Relaxed point defects in Ba2CN2F2 (P-3m1)

Each is one defect in a periodic cell, named by the atoms that it adds and removes. Nearby atoms may have rearranged, and its site needn't be the most stable one. Unless it was free, the lattice is the bulk crystal's, which may come from another functional.

One F vacancy (Ba14C7F13N14, charge +1), relaxed in r2SCAN:
48
Lattice="-4.3494 0 8.6116 -6.5241 -3.7667 -8.6116 -2.1747 -11.3002 0" pbc="T T T"
N -6.525 -3.816 -7.405
Ba -8.693 -12.544 -6.408
Ba -6.519 -8.792 -6.087
F -8.686 -10.252 -5.051
F -6.521 -6.27 -5.144
F -6.707 -13.692 -5.033
F -8.707 -5.029 -3.464
F -6.539 -8.743 -3.45
F -4.296 -5.012 -3.44
Ba -10.987 -13.892 -2.457
Ba -4.399 -10.053 -2.521
Ba -6.5 -6.229 -2.499
Ba -8.683 -9.881 -2.423
Ba -4.214 -2.584 -2.394
N -10.759 -11.368 -1.349
N -6.614 -11.347 -1.272
N -4.338 -7.54 -1.272
N -6.522 -3.65 -1.273
N -8.675 -7.454 -1.192
N -2.118 -3.825 -1.196
C -10.784 -11.323 -0.113
C -6.566 -11.324 -0.034
C -8.685 -7.488 0.044
C -4.37 -7.522 -0.04
C -2.145 -3.809 0.04
C -6.535 -3.699 -0.035
C -0.031 -0.037 -0.025
N -10.82 -11.279 1.12
N -6.514 -11.301 1.199
N -4.395 -7.508 1.196
N -6.546 -3.753 1.197
N -8.695 -7.523 1.276
N -2.174 -3.793 1.273
Ba -8.709 -12.558 2.502
Ba -6.516 -8.789 2.51
Ba -8.702 -5.013 2.535
Ba -4.357 -5.035 2.506
Ba -2.17 -1.262 2.516
F -8.704 -10.064 3.448
F -4.365 -2.512 3.435
F -4.171 -9.948 3.536
F -6.52 -6.28 3.455
F -6.544 -8.834 5.149
F -4.331 -5.014 5.143
F -8.7 -12.578 5.151
Ba -6.488 -6.32 6.091
Ba -4.346 -2.52 6.092
N -6.587 -11.316 7.352

One F vacancy (Ba14C7F13N14, charge -1), relaxed in r2SCAN:
48
Lattice="-4.3494 0 8.6116 -6.5241 -3.7667 -8.6116 -2.1747 -11.3002 0" pbc="T T T"
N -6.52 -3.814 -7.379
Ba -8.701 -12.566 -6.149
Ba -6.515 -8.794 -6.109
F -8.703 -9.966 -5.205
F -6.518 -6.289 -5.158
F -4.288 -2.554 -5.204
F -6.511 -8.771 -3.458
F -8.703 -5.023 -3.464
F -4.331 -5.032 -3.473
Ba -10.868 -13.802 -2.513
Ba -8.689 -10.047 -2.528
Ba -4.35 -10.049 -2.497
Ba -6.523 -6.261 -2.517
Ba -4.342 -2.509 -2.535
N -4.363 -7.518 -1.251
N -10.888 -11.273 -1.218
N -6.499 -11.29 -1.223
N -8.684 -7.465 -1.231
N -6.506 -3.788 -1.224
N -2.139 -3.801 -1.235
C -10.868 -11.278 0.017
C -6.503 -11.295 0.012
C -8.687 -7.496 0.003
C -4.374 -7.513 -0.016
C -6.511 -3.782 0.01
C -2.156 -3.788 -0.001
C -0.031 -0.048 -0.002
N -6.521 -11.307 1.247
N -8.691 -7.553 1.238
N -4.386 -7.506 1.219
N -6.516 -3.768 1.245
N -2.182 -3.77 1.233
N -10.831 -11.287 1.252
Ba -8.688 -12.548 2.497
Ba -6.522 -8.79 2.503
Ba -8.7 -5.034 2.48
Ba -4.354 -5.02 2.497
Ba -2.167 -1.261 2.495
F -4.41 -10.083 3.413
F -8.682 -10.035 3.467
F -6.53 -6.274 3.453
F -4.346 -2.519 3.461
F -8.683 -12.559 5.145
F -4.352 -5.018 5.146
F -6.532 -8.794 5.154
Ba -6.515 -6.293 6.104
Ba -4.345 -2.512 6.115
N -6.57 -11.337 7.375

One N vacancy (Ba14C7F14N13, charge -3), relaxed in r2SCAN:
48
Lattice="-4.3494 0 8.6116 -6.5241 -3.7667 -8.6116 -2.1747 -11.3002 0" pbc="T T T"
Ba -8.786 -12.813 -6.535
Ba -6.532 -8.837 -6.098
F -4.414 -2.572 -5.361
F -6.507 -6.286 -5.309
F -8.746 -10.081 -5.237
F -8.658 -12.566 -3.593
F -4.33 -4.988 -3.63
F -6.543 -8.752 -3.493
F -8.668 -5.012 -3.408
Ba -6.484 -6.24 -2.688
Ba -4.328 -2.504 -2.686
Ba -8.675 -10.059 -2.628
Ba -10.878 -13.859 -2.32
Ba -4.024 -10.192 -1.817
N -6.619 -11.337 -1.269
N -10.82 -11.151 -1.257
N -8.548 -7.541 -1.256
N -6.304 -3.77 -1.282
N -2.253 -3.799 -1.282
N -4.332 -7.392 -1.224
N -12.546 -14.802 -0.504
C -6.682 -11.321 -0.036
C -10.821 -11.234 -0.024
C -8.61 -7.631 -0.027
C -4.418 -7.43 0.009
C -2.263 -3.872 -0.049
C -6.379 -3.735 -0.049
C -0.399 -0.231 0.374
N -10.821 -11.306 1.207
N -6.774 -11.305 1.194
N -8.682 -7.695 1.204
N -4.49 -7.489 1.238
N -2.286 -3.973 1.181
N -6.443 -3.699 1.182
Ba -8.983 -4.91 1.836
Ba -2.131 -1.214 2.164
Ba -8.706 -12.55 2.645
Ba -6.552 -8.856 2.633
Ba -4.402 -4.971 2.601
F -4.376 -10.063 3.443
F -6.53 -6.337 3.426
F -8.731 -10.07 3.516
F -4.41 -2.491 3.524
F -4.326 -4.951 5.222
F -8.61 -12.475 5.327
F -6.527 -8.814 5.277
Ba -6.531 -6.231 6.018
Ba -4.284 -2.222 6.604

One N vacancy (Ba14C7F14N13, charge +1), relaxed in r2SCAN:
48
Lattice="-4.3494 0 8.6116 -6.5241 -3.7667 -8.6116 -2.1747 -11.3002 0" pbc="T T T"
C -6.524 -3.773 -8.222
Ba -8.692 -12.48 -6.13
Ba -6.511 -8.77 -6.142
F -8.693 -10.043 -5.175
F -6.536 -6.175 -5.227
F -4.408 -2.548 -5.229
F -8.692 -12.547 -3.496
F -6.514 -8.756 -3.489
F -4.335 -5.035 -3.492
F -8.775 -4.993 -3.43
Ba -10.803 -13.783 -2.544
Ba -8.69 -10.035 -2.512
Ba -4.409 -10.021 -2.529
Ba -6.531 -6.254 -2.528
Ba -4.341 -2.518 -2.532
N -10.856 -11.319 -1.258
N -6.516 -11.302 -1.254
N -4.379 -7.541 -1.258
N -6.519 -3.752 -1.254
N -8.694 -7.514 -1.25
N -2.188 -3.784 -1.248
C -10.861 -11.3 -0.023
C -6.522 -11.311 -0.019
C -8.679 -7.52 -0.015
C -4.366 -7.546 -0.023
C -6.524 -3.76 -0.019
C -2.191 -3.766 -0.014
N -10.869 -11.281 1.212
N -6.527 -11.32 1.216
N -4.352 -7.551 1.212
N -8.667 -7.525 1.22
N -6.53 -3.767 1.216
N -2.191 -3.749 1.222
Ba -8.707 -12.547 2.494
Ba -6.521 -8.822 2.486
Ba -8.623 -5.06 2.494
Ba -4.359 -5.027 2.479
Ba -2.264 -1.296 2.516
F -4.265 -10.086 3.383
F -8.709 -10.038 3.459
F -6.53 -6.311 3.457
F -4.359 -2.52 3.463
F -4.356 -5.021 5.142
F -8.658 -12.53 5.179
F -6.509 -8.878 5.179
Ba -6.528 -6.299 6.115
Ba -4.365 -2.57 6.105
N -6.521 -11.291 7.825

One N vacancy (Ba14C7F14N13, charge -1), loosely relaxed in r2SCAN:
48
Lattice="-4.3494 0 8.6116 -6.5241 -3.7667 -8.6116 -2.1747 -11.3002 0" pbc="T T T"
Ba -8.802 -12.673 -6.299
Ba -6.501 -8.844 -6.071
F -6.519 -6.306 -5.256
F -8.711 -10.088 -5.205
F -4.355 -2.521 -5.242
F -4.352 -5.027 -3.606
F -8.758 -12.625 -3.532
F -8.655 -5.013 -3.531
F -6.467 -8.843 -3.422
Ba -8.678 -10.106 -2.568
Ba -6.497 -6.298 -2.598
Ba -4.366 -2.533 -2.6
Ba -10.885 -13.896 -2.441
Ba -4.218 -10.115 -2.114
N -10.874 -11.3 -1.259
N -8.636 -7.614 -1.285
N -6.442 -3.799 -1.264
N -2.181 -3.746 -1.27
N -6.592 -11.381 -1.24
N -4.345 -7.433 -1.222
C -8.675 -7.6 -0.051
C -10.873 -11.318 -0.023
C -6.622 -11.329 -0.006
C -4.388 -7.427 0.014
C -6.466 -3.753 -0.03
C -2.164 -3.76 -0.034
C -2.458 -11.129 0.347
N -10.877 -11.339 1.212
N -6.662 -11.277 1.225
N -8.718 -7.585 1.184
N -4.436 -7.404 1.246
N -2.142 -3.768 1.201
N -6.493 -3.707 1.204
Ba -8.779 -4.979 2.25
Ba -2.129 -1.139 2.312
Ba -6.56 -8.782 2.547
Ba -4.347 -4.951 2.521
Ba -8.69 -12.524 2.587
F -6.552 -6.243 3.427
F -8.683 -10.044 3.518
F -4.412 -10.042 3.471
F -4.294 -2.442 3.475
F -6.53 -8.802 5.244
F -4.328 -4.972 5.164
F -8.67 -12.533 5.25
Ba -6.53 -6.246 6.062
Ba -4.266 -2.437 6.177
N -4.057 -0.175 7.905

One N vacancy (Ba14C7F14N13, charge -2, atomic moments summing to 0.4 μB), loosely relaxed in r2SCAN:
48
Lattice="-4.3494 0 8.6116 -6.5241 -3.7667 -8.6116 -2.1747 -11.3002 0" pbc="T T T"
Ba -8.797 -12.721 -6.36
Ba -6.532 -8.848 -6.078
F -6.501 -6.318 -5.291
F -4.386 -2.54 -5.315
F -8.74 -10.107 -5.225
F -8.702 -12.589 -3.588
F -4.34 -5 -3.647
F -8.645 -5.034 -3.478
F -6.497 -8.809 -3.447
Ba -6.465 -6.271 -2.671
Ba -4.339 -2.514 -2.654
Ba -8.683 -10.073 -2.61
Ba -10.871 -13.883 -2.397
Ba -4.103 -10.173 -1.97
N -6.63 -11.342 -1.26
N -10.852 -11.229 -1.261
N -8.586 -7.56 -1.279
N -6.344 -3.796 -1.277
N -2.225 -3.809 -1.276
N -4.329 -7.432 -1.216
N -12.541 -14.918 -0.567
C -10.859 -11.276 -0.026
C -6.668 -11.315 -0.025
C -8.64 -7.61 -0.048
C -4.401 -7.435 0.018
C -2.235 -3.843 -0.04
C -6.393 -3.743 -0.044
C -0.361 -0.137 0.362
N -10.87 -11.322 1.208
N -6.724 -11.283 1.207
N -8.702 -7.645 1.185
N -4.466 -7.45 1.249
N -2.246 -3.888 1.193
N -6.439 -3.691 1.188
Ba -8.901 -4.93 2.015
Ba -2.119 -1.178 2.25
Ba -8.695 -12.53 2.626
Ba -6.57 -8.819 2.603
Ba -4.382 -4.963 2.591
F -6.566 -6.272 3.394
F -8.723 -10.053 3.535
F -4.403 -10.046 3.457
F -4.362 -2.462 3.565
F -4.333 -4.927 5.223
F -8.644 -12.497 5.287
F -6.534 -8.8 5.255
Ba -6.538 -6.238 6.011
Ba -4.283 -2.312 6.39

One Ba vacancy (Ba13C7F14N14, charge -2), loosely relaxed in r2SCAN:
48
Lattice="-4.3494 0 8.6116 -6.5241 -3.7667 -8.6116 -2.1747 -11.3002 0" pbc="T T T"
N -6.523 -4.346 -7.581
Ba -6.542 -8.808 -6.083
F -6.514 -6.303 -5.084
F -4.097 -2.643 -5.067
F -8.717 -9.738 -5.05
F -6.493 -8.797 -3.416
F -8.67 -5.089 -3.427
F -4.402 -5.035 -3.416
F -8.664 -12.545 -3.221
Ba -10.849 -13.783 -2.558
Ba -8.701 -10.065 -2.513
Ba -4.305 -10.031 -2.482
Ba -4.361 -2.492 -2.533
Ba -6.528 -6.313 -2.449
N -10.944 -11.295 -1.351
N -4.312 -7.554 -1.327
N -6.478 -11.276 -1.229
N -8.723 -7.548 -1.193
N -6.519 -3.812 -1.23
N -2.182 -3.734 -1.229
C -10.667 -11.156 -0.15
C -4.573 -7.399 -0.125
C -6.488 -11.304 0.005
C -8.715 -7.538 0.043
C -6.519 -3.765 0.003
C -2.197 -3.758 0.006
N -10.366 -11.001 1.028
N -4.859 -7.231 1.053
N -6.493 -11.331 1.238
N -2.213 -3.787 1.238
N -6.522 -3.715 1.236
N -8.706 -7.528 1.274
Ba -8.715 -12.53 2.53
Ba -6.51 -8.796 2.516
Ba -8.705 -4.997 2.524
Ba -4.37 -5.034 2.541
Ba -2.154 -1.253 2.525
F -4.584 -10.198 3.52
F -8.695 -10.023 3.513
F -6.559 -6.265 3.513
F -4.351 -2.504 3.486
F -8.672 -12.532 5.193
F -6.534 -8.739 5.151
F -4.391 -4.988 5.198
Ba -6.548 -6.269 6.128
Ba -4.348 -2.502 6.13
N -6.479 -11.265 7.256
C -4.326 -0.258 8.461

One Ba vacancy (Ba13C7F14N14, charge -1, atomic moments summing to 0.7 μB), relaxed in r2SCAN:
48
Lattice="-4.3494 0 8.6116 -6.5241 -3.7667 -8.6116 -2.1747 -11.3002 0" pbc="T T T"
N -6.518 -4.349 -7.584
Ba -6.55 -8.763 -6.057
F -8.706 -9.75 -5.059
F -6.52 -6.281 -5.084
F -4.099 -2.648 -5.059
F -6.494 -8.779 -3.398
F -8.686 -5.086 -3.425
F -4.397 -5.043 -3.408
F -8.671 -12.527 -3.202
Ba -10.816 -13.805 -2.614
Ba -8.672 -10.06 -2.532
Ba -4.32 -10.04 -2.507
Ba -6.542 -6.284 -2.456
Ba -4.369 -2.488 -2.521
N -10.97 -11.316 -1.325
N -4.292 -7.557 -1.319
N -6.471 -11.266 -1.231
N -8.717 -7.549 -1.204
N -6.526 -3.802 -1.231
N -2.178 -3.745 -1.233
C -10.683 -11.163 -0.134
C -4.566 -7.404 -0.122
C -10.843 -4.012 -0.147
C -6.499 -11.3 0.002
C -8.716 -7.543 0.031
C -6.52 -3.769 0.002
C -2.191 -3.76 0.002
N -10.373 -10.996 1.038
N -4.865 -7.237 1.051
N -6.523 -11.333 1.235
N -2.206 -3.777 1.234
N -6.515 -3.734 1.235
N -8.715 -7.538 1.262
Ba -6.534 -8.815 2.527
Ba -8.69 -4.999 2.539
Ba -4.353 -5.023 2.543
Ba -2.173 -1.258 2.529
Ba -8.702 -12.559 2.552
F -4.576 -10.189 3.482
F -8.716 -10.031 3.501
F -6.546 -6.27 3.493
F -4.351 -2.515 3.498
F -8.656 -12.535 5.208
F -6.529 -8.743 5.168
F -4.376 -5 5.211
Ba -6.556 -6.241 6.09
Ba -4.347 -2.518 6.136
N -6.47 -11.239 7.266

One C vacancy (Ba14C6F14N14, charge -4), loosely relaxed in r2SCAN:
48
Lattice="-4.3494 0 8.6116 -6.5241 -3.7667 -8.6116 -2.1747 -11.3002 0" pbc="T T T"
N -6.559 -3.771 -6.807
Ba -8.729 -12.765 -6.207
Ba -6.529 -8.862 -6.08
F -8.725 -9.948 -5.144
F -6.436 -6.499 -5.117
F -4.201 -2.463 -5.142
F -8.606 -12.488 -3.509
F -6.581 -8.826 -3.454
F -8.519 -5.143 -3.52
F -4.344 -5.029 -3.483
Ba -6.485 -6.325 -2.568
Ba -4.403 -2.53 -2.578
Ba -11.019 -13.904 -2.458
Ba -8.698 -10.073 -2.541
Ba -4.168 -10.142 -2.342
N -8.597 -7.592 -1.254
N -6.471 -3.862 -1.251
N -6.619 -11.384 -1.211
N -10.897 -11.207 -1.236
N -4.298 -7.424 -1.211
N -2.271 -3.747 -1.229
C -10.839 -11.267 -0.005
C -6.596 -11.295 0.019
C -8.674 -7.616 -0.023
C -4.374 -7.45 0.02
C -6.451 -3.772 -0.022
C -2.211 -3.8 0.002
N -10.78 -11.32 1.225
N -6.576 -11.205 1.248
N -8.749 -7.641 1.207
N -4.451 -7.473 1.25
N -2.154 -3.86 1.233
N -6.429 -3.682 1.208
Ba -8.878 -4.928 2.338
Ba -4.347 -4.989 2.536
Ba -2.027 -1.162 2.453
Ba -8.64 -12.536 2.579
Ba -6.566 -8.745 2.565
F -8.704 -10.038 3.481
F -4.527 -9.924 3.519
F -6.465 -6.237 3.452
F -4.442 -2.581 3.506
F -8.85 -12.604 5.138
F -6.611 -8.566 5.115
F -4.327 -5.119 5.138
Ba -6.519 -6.203 6.08
Ba -4.322 -2.3 6.202
N -6.497 -11.295 6.806

One C vacancy (Ba14C6F14N14, charge -3, atomic moments summing to 0.7 μB), loosely relaxed in r2SCAN:
48
Lattice="-4.3494 0 8.6116 -6.5241 -3.7667 -8.6116 -2.1747 -11.3002 0" pbc="T T T"
N -6.579 -3.75 -7.085
Ba -8.731 -12.724 -6.234
Ba -6.51 -8.84 -6.066
F -8.71 -9.976 -5.164
F -6.47 -6.412 -5.162
F -4.267 -2.489 -5.159
F -8.64 -12.533 -3.513
F -8.57 -5.076 -3.541
F -4.362 -5.017 -3.533
F -6.548 -8.824 -3.442
Ba -8.7 -10.085 -2.55
Ba -6.505 -6.307 -2.578
Ba -4.378 -2.523 -2.573
Ba -10.995 -13.89 -2.397
Ba -4.18 -10.144 -2.269
N -8.613 -7.594 -1.254
N -6.464 -3.835 -1.254
N -6.608 -11.374 -1.211
N -10.893 -11.215 -1.233
N -4.329 -7.431 -1.215
N -2.245 -3.768 -1.236
C -10.849 -11.259 0
C -6.596 -11.303 0.02
C -8.667 -7.615 -0.022
C -4.382 -7.451 0.018
C -6.452 -3.763 -0.023
C -2.2 -3.807 -0.004
N -10.803 -11.298 1.232
N -8.72 -7.635 1.211
N -2.156 -3.852 1.229
N -6.439 -3.692 1.209
N -6.584 -11.232 1.251
N -4.436 -7.472 1.25
Ba -8.864 -4.924 2.267
Ba -2.055 -1.18 2.397
Ba -4.351 -4.983 2.547
Ba -8.67 -12.542 2.569
Ba -6.547 -8.756 2.572
F -6.497 -6.243 3.44
F -8.686 -10.051 3.533
F -4.477 -9.992 3.538
F -4.407 -2.536 3.513
F -8.783 -12.578 5.156
F -6.579 -8.653 5.159
F -4.34 -5.088 5.16
Ba -6.538 -6.229 6.063
Ba -4.313 -2.336 6.23
N -6.472 -11.318 7.08

One interstitial F atom (Ba14C7F15N14, charge -1), loosely relaxed in r2SCAN:
50
Lattice="-4.3494 0 8.6116 -6.5241 -3.7667 -8.6116 -2.1747 -11.3002 0" pbc="T T T"
N -6.523 -3.761 -7.488
Ba -6.557 -8.851 -6.145
Ba -8.702 -12.677 -6.021
F -6.539 -6.45 -5.204
F -4.208 -2.415 -5.2
F -8.713 -10.066 -5.141
F -6.522 -3.767 -4.31
F -6.514 -8.778 -3.47
F -8.686 -12.381 -3.407
F -8.842 -5.115 -3.418
F -4.209 -5.107 -3.382
Ba -10.767 -13.878 -2.63
Ba -6.533 -6.163 -2.596
Ba -4.453 -2.565 -2.588
Ba -8.666 -9.981 -2.469
Ba -4.346 -10.041 -2.527
N -6.506 -11.322 -1.253
N -10.813 -11.358 -1.239
N -8.694 -7.465 -1.236
N -4.375 -7.539 -1.236
N -2.243 -3.792 -1.219
N -6.529 -3.77 -1.128
C -10.847 -11.368 -0.004
C -6.482 -11.302 -0.018
C -8.726 -7.47 -0.001
C -4.35 -7.533 -0.001
C -2.223 -3.769 0.016
C -6.541 -3.784 0.106
N -10.878 -11.373 1.23
N -6.461 -11.278 1.217
N -8.761 -7.479 1.234
N -4.325 -7.527 1.234
N -6.55 -3.796 1.339
N -2.199 -3.75 1.251
Ba -8.634 -12.541 2.47
Ba -6.569 -8.727 2.461
Ba -4.35 -5.027 2.522
Ba -8.807 -4.968 2.621
Ba -2.07 -1.201 2.593
F -8.7 -10.038 3.43
F -4.495 -9.954 3.38
F -6.525 -6.271 3.483
F -4.336 -2.516 3.466
F -8.719 -12.554 5.136
F -6.519 -8.793 5.129
F -4.351 -5.037 5.179
Ba -4.415 -2.526 6.137
Ba -6.488 -6.341 6.152
N -6.501 -11.269 7.269
C -6.51 -11.28 8.502

One interstitial N atom (Ba14C7F14N15, charge +1), loosely relaxed in r2SCAN:
50
Lattice="-4.3494 0 8.6116 -6.5241 -3.7667 -8.6116 -2.1747 -11.3002 0" pbc="T T T"
N -8.784 -14.855 -7.423
Ba -6.457 -8.605 -6.151
Ba -8.838 -12.617 -5.842
F -8.506 -10.066 -5.246
F -6.484 -6.182 -5.231
F -6.561 -13.65 -4.946
F -6.473 -8.705 -3.545
F -8.707 -5.051 -3.451
F -4.35 -4.913 -3.541
F -8.883 -12.505 -3.206
Ba -8.583 -9.941 -2.585
Ba -4.352 -10.02 -2.545
Ba -6.468 -6.234 -2.537
Ba -10.947 -13.985 -2.36
Ba -4.347 -2.445 -2.365
N -8.637 -7.518 -1.261
N -6.491 -3.812 -1.255
N -6.518 -11.177 -1.21
N -4.304 -7.515 -1.234
N -2.179 -3.823 -1.248
N -10.901 -10.861 -1.041
C -11.017 -11.623 -0.152
C -2.307 -11.264 -0.038
C -6.553 -11.236 0.024
C -4.291 -7.564 0.001
C -8.648 -7.469 -0.027
C -6.398 -3.774 -0.026
C -2.15 -3.781 -0.016
N -11.009 -13.714 0.726
N -11.007 -12.413 0.922
N -4.281 -7.611 1.236
N -8.663 -7.418 1.207
N -6.299 -3.735 1.203
N -2.121 -3.736 1.218
N -6.588 -11.297 1.257
Ba -4.269 -5.08 2.45
Ba -8.665 -4.796 2.374
Ba -6.534 -8.76 2.491
Ba -2.206 -1.236 2.484
Ba -8.634 -12.647 2.616
F -8.771 -10.065 3.355
F -6.547 -6.216 3.357
F -4.305 -2.566 3.475
F -4.446 -10.099 3.569
F -4.312 -5.114 5.102
F -8.659 -12.564 5.203
F -6.475 -8.759 5.206
Ba -6.622 -6.202 5.96
Ba -4.347 -2.603 6.112
N -6.702 -11.445 7.363

One interstitial N atom (Ba14C7F14N15, charge +3), loosely relaxed in r2SCAN:
50
Lattice="-4.3494 0 8.6116 -6.5241 -3.7667 -8.6116 -2.1747 -11.3002 0" pbc="T T T"
N -6.554 -3.754 -7.365
Ba -6.49 -8.69 -6.152
Ba -8.784 -12.674 -5.999
F -8.529 -10.162 -5.229
F -6.551 -6.311 -5.18
F -4.288 -2.4 -5.085
F -6.494 -8.83 -3.495
F -8.64 -5.048 -3.472
F -4.516 -4.907 -3.432
F -8.821 -12.644 -3.28
Ba -11.038 -13.91 -2.773
Ba -8.581 -10.049 -2.554
Ba -6.506 -6.424 -2.532
Ba -4.299 -9.997 -2.393
Ba -4.27 -2.432 -2.435
N -2.199 -3.735 -1.261
N -6.527 -11.259 -1.191
N -8.605 -7.628 -1.23
N -4.268 -7.505 -1.249
N -11.196 -10.267 -0.547
N -5.811 -4.484 -0.479
N -9.988 -13.248 -0.035
C -10.927 -11.285 -0.032
C -6.605 -11.298 0.041
C -8.667 -7.515 -0.002
C -4.256 -7.544 -0.016
C -10.821 -3.757 0.015
C -2.179 -3.782 -0.03
C -6.57 -3.738 0.014
N -10.605 -12.344 0.69
N -7.344 -2.926 0.708
N -4.247 -7.591 1.219
N -8.729 -7.404 1.225
N -2.158 -3.82 1.205
N -6.679 -11.336 1.273
Ba -6.553 -8.702 2.383
Ba -2.23 -1.323 2.406
Ba -4.164 -5.156 2.506
Ba -8.835 -4.98 2.568
Ba -8.559 -12.471 2.861
F -4.437 -10.097 3.308
F -6.552 -6.064 3.279
F -8.715 -9.999 3.484
F -4.38 -2.641 3.482
F -6.462 -8.666 5.101
F -4.278 -5.176 5.154
F -8.613 -12.532 5.389
Ba -6.674 -6.115 5.959
Ba -4.277 -2.615 6.208
N -6.383 -11.292 7.397

One interstitial N atom (Ba14C7F14N15, charge -1), loosely relaxed in r2SCAN:
50
Lattice="-4.3494 0 8.6116 -6.5241 -3.7667 -8.6116 -2.1747 -11.3002 0" pbc="T T T"
N -6.39 -3.839 -7.384
Ba -8.728 -12.621 -6.219
Ba -6.47 -8.824 -6.056
F -8.676 -10.068 -5.16
F -6.482 -6.322 -5.145
F -4.345 -2.54 -5.13
F -8.669 -12.586 -3.49
F -8.613 -5.057 -3.529
F -4.327 -5.044 -3.474
F -6.475 -8.832 -3.403
Ba -10.849 -13.868 -2.486
Ba -8.666 -10.095 -2.516
Ba -6.501 -6.302 -2.508
Ba -4.331 -2.531 -2.5
Ba -4.258 -10.092 -2.29
N -6.555 -11.352 -1.203
N -10.846 -11.309 -1.228
N -8.645 -7.592 -1.225
N -4.324 -7.479 -1.202
N -6.466 -3.808 -1.209
N -2.141 -3.775 -1.235
C -2.371 -11.183 -0.099
C -10.838 -11.306 0.007
C -6.608 -11.332 0.031
C -8.655 -7.587 0.009
C -4.367 -7.443 0.033
C -6.479 -3.782 0.025
C -2.133 -3.797 0
N -3.386 -10.596 0.611
N -10.833 -11.303 1.242
N -8.663 -7.582 1.244
N -2.126 -3.817 1.235
N -6.665 -11.314 1.262
N -4.412 -7.402 1.263
N -6.491 -3.756 1.259
Ba -2.128 -1.213 2.38
Ba -6.481 -8.829 2.532
Ba -8.684 -5.041 2.472
Ba -4.315 -4.993 2.53
Ba -8.708 -12.557 2.585
F -4.345 -10.055 3.505
F -6.503 -6.277 3.475
F -4.315 -2.491 3.459
F -8.66 -10.056 3.576
F -8.685 -12.572 5.217
F -6.503 -8.783 5.19
F -4.315 -5.037 5.172
Ba -6.499 -6.289 6.124
Ba -4.275 -2.481 6.123
N -6.324 -11.412 7.32

One interstitial N atom (Ba14C7F14N15, charge -3), relaxed in r2SCAN:
50
Lattice="-4.3494 0 8.6116 -6.5241 -3.7667 -8.6116 -2.1747 -11.3002 0" pbc="T T T"
N -6.509 -3.779 -7.625
Ba -6.605 -8.943 -6.168
Ba -8.69 -12.844 -5.922
F -6.564 -6.612 -5.253
F -6.251 -13.627 -5.238
F -8.73 -10.048 -5.106
N -6.53 -3.767 -4.308
F -6.497 -8.785 -3.511
F -8.663 -12.223 -3.362
F -8.973 -5.212 -3.373
F -4.075 -5.206 -3.32
Ba -10.627 -13.946 -2.735
Ba -6.53 -5.99 -2.692
Ba -4.592 -2.655 -2.691
Ba -4.352 -10.03 -2.577
Ba -8.624 -9.893 -2.446
N -6.492 -11.283 -1.273
N -10.717 -11.333 -1.232
N -4.321 -7.599 -1.234
N -8.739 -7.391 -1.233
N -2.269 -3.871 -1.198
N -6.542 -3.757 -0.989
C -10.778 -11.393 -0.001
C -6.46 -11.243 -0.039
C -4.349 -7.534 -0.001
C -8.8 -7.442 -0.001
C -2.241 -3.826 0.036
C -6.541 -3.787 0.242
N -10.838 -11.444 1.231
N -6.433 -11.199 1.195
N -8.862 -7.5 1.23
N -4.377 -7.468 1.232
N -2.209 -3.785 1.27
N -6.537 -3.809 1.474
Ba -8.533 -12.535 2.449
Ba -6.62 -8.642 2.417
Ba -4.347 -5.035 2.573
Ba -8.953 -4.884 2.734
Ba -1.937 -1.119 2.688
F -4.623 -9.864 3.314
F -8.705 -10.033 3.385
F -6.489 -6.27 3.533
F -4.334 -2.544 3.503
F -8.716 -12.526 5.108
F -6.563 -8.795 5.068
F -4.346 -5.032 5.221
Ba -6.425 -6.435 6.19
Ba -4.517 -2.533 6.158
N -6.512 -11.26 7.136
C -6.508 -11.282 8.368

One interstitial N atom (Ba14C7F14N15, charge +2, atomic moments summing to 0.7 μB), loosely relaxed in r2SCAN:
50
Lattice="-4.3494 0 8.6116 -6.5241 -3.7667 -8.6116 -2.1747 -11.3002 0" pbc="T T T"
N -6.596 -3.793 -7.385
Ba -6.492 -8.687 -6.181
Ba -8.747 -12.684 -6.047
F -8.557 -10.148 -5.245
F -6.529 -6.294 -5.167
F -4.322 -2.432 -5.05
F -6.518 -8.816 -3.506
F -8.625 -5.025 -3.434
F -4.451 -4.925 -3.444
F -8.817 -12.628 -3.319
Ba -11.034 -13.886 -2.652
Ba -8.627 -10.033 -2.524
Ba -6.472 -6.408 -2.512
Ba -4.339 -10.026 -2.444
Ba -4.314 -2.449 -2.405
N -4.263 -7.553 -1.254
N -2.176 -3.712 -1.26
N -6.526 -11.247 -1.193
N -8.615 -7.576 -1.244
N -11.102 -10.24 -0.534
N -5.742 -4.459 -0.457
N -9.996 -13.269 -0.078
C -10.884 -11.261 0.032
C -6.571 -11.275 0.042
C -4.267 -7.574 -0.021
C -8.66 -7.502 -0.014
C -2.167 -3.749 -0.029
C -0.017 -0.032 -0.007
C -6.528 -3.747 0.079
N -10.653 -12.336 0.717
N -7.357 -3 0.733
N -4.272 -7.601 1.215
N -8.703 -7.427 1.218
N -2.161 -3.777 1.206
N -6.613 -11.302 1.276
Ba -6.533 -8.713 2.429
Ba -4.202 -5.13 2.448
Ba -8.815 -4.962 2.524
Ba -2.212 -1.3 2.453
Ba -8.602 -12.499 2.758
F -6.539 -6.09 3.315
F -4.409 -10.077 3.391
F -8.732 -10.012 3.449
F -4.394 -2.63 3.447
F -6.466 -8.683 5.138
F -4.285 -5.149 5.106
F -8.664 -12.561 5.301
Ba -6.617 -6.135 6.022
Ba -4.305 -2.607 6.161
N -6.49 -11.341 7.372
